Relaxed structures: Im-3m Na(110) on Fm-3m RbI(100)

9 cells of Na(110) on 4 of RbI(100), with [1-1-1] along [011]; the film is strained by +1.0% and −4.8% in the plane and +1.2% along its normal. The learned potential PET-MAD placed the film on the substrate, for up to three pairs of terminations. DFT then relaxed up to 6 Å on each side of the interface, with the rest of the substrate held and the rest of the film rigid, and the same atoms of each slab alone.

The interface (I20Na36Rb20), relaxed in r2SCAN+rVV10:
76
Lattice="10.3452 0 0 0 10.3452 0 0 0 40.32" pbc="T T F"
I 2.586 2.59 6.635
I 7.758 2.59 6.635
I 2.586 7.763 6.635
I 7.758 7.763 6.635
Rb 0.001 0.005 6.659
Rb 5.174 0.005 6.659
Rb 0.001 5.177 6.659
Rb 5.174 5.177 6.659
I 5.168 0.002 10.305
I 10.34 0.002 10.305
Rb 2.597 2.596 10.297
Rb 7.77 2.596 10.297
I 5.168 5.175 10.305
I 10.34 5.175 10.305
Rb 2.597 7.769 10.297
Rb 7.77 7.769 10.297
Rb 0 0 13.962
Rb 5.173 0 13.962
I 2.586 2.586 13.962
I 7.759 2.586 13.962
Rb 0 5.173 13.962
Rb 5.173 5.173 13.962
I 2.586 7.759 13.962
I 7.759 7.759 13.962
Rb 2.562 2.543 17.63
Rb 7.763 2.547 17.605
I 5.16 5.121 17.586
I 10.339 5.149 17.591
Rb 2.591 7.726 17.631
Rb 7.735 7.723 17.61
I 5.163 10.322 17.637
I 10.336 10.293 17.635
Rb 5.149 5.056 21.167
Rb 10.331 5.152 21.179
I 7.782 2.544 21.284
I 7.696 7.66 21.294
Rb 10.319 10.239 21.271
Rb 5.161 10.31 21.275
I 2.519 2.528 21.352
I 2.617 7.679 21.351
Na 8.204 3.216 24.626
Na 7.202 6.871 24.635
Na 1.386 3.224 24.734
Na 3.667 6.837 24.741
Na 4.778 3.282 25.077
Na 0.269 6.768 25.13
Na 2.528 10.196 25.063
Na 5.983 10.216 25.308
Na 9.415 10.192 25.294
Na 9.391 4.94 27.726
Na 2.531 5.023 27.724
Na 6.012 5.101 27.698
Na 0.352 1.668 27.828
Na 4.725 8.38 27.835
Na 3.748 1.568 27.903
Na 7.238 1.684 27.88
Na 8.184 8.373 27.886
Na 1.331 8.492 27.915
Na 1.388 3.3 30.75
Na 4.837 3.3 30.75
Na 8.285 3.3 30.75
Na 0.239 6.748 30.75
Na 3.687 6.748 30.75
Na 7.136 6.748 30.75
Na 2.538 10.197 30.75
Na 5.986 10.197 30.75
Na 9.434 10.197 30.75
Na 0.241 1.576 33.68
Na 3.69 1.576 33.68
Na 7.138 1.576 33.68
Na 2.54 5.024 33.68
Na 5.989 5.024 33.68
Na 9.437 5.024 33.68
Na 1.391 8.473 33.68
Na 4.839 8.473 33.68
Na 8.288 8.473 33.68

The strained slab of Im-3m Na(110) alone (Na36), relaxed in r2SCAN+rVV10:
36
Lattice="10.3452 0 0 0 10.3452 0 0 0 22.4" pbc="T T F"
Na 1.392 3.313 6.788
Na 4.84 3.287 6.804
Na 8.289 3.282 6.809
Na 7.128 6.719 6.809
Na 0.228 6.754 6.801
Na 3.681 6.755 6.806
Na 2.539 10.208 6.802
Na 5.985 10.173 6.799
Na 9.438 10.187 6.791
Na 0.218 1.578 9.713
Na 3.669 1.569 9.726
Na 7.113 1.561 9.723
Na 2.543 5.02 9.716
Na 5.995 5.004 9.731
Na 9.437 5.033 9.726
Na 1.378 8.478 9.721
Na 4.827 8.461 9.728
Na 8.275 8.467 9.713
Na 1.389 3.295 12.681
Na 4.837 3.295 12.681
Na 8.286 3.295 12.681
Na 0.239 6.744 12.681
Na 3.688 6.744 12.681
Na 7.136 6.744 12.681
Na 2.538 10.192 12.681
Na 5.987 10.192 12.681
Na 9.435 10.192 12.681
Na 0.242 1.571 15.612
Na 3.691 1.571 15.612
Na 7.139 1.571 15.612
Na 2.541 5.019 15.612
Na 5.989 5.019 15.612
Na 9.438 5.019 15.612
Na 1.392 8.468 15.612
Na 4.84 8.468 15.612
Na 8.289 8.468 15.612
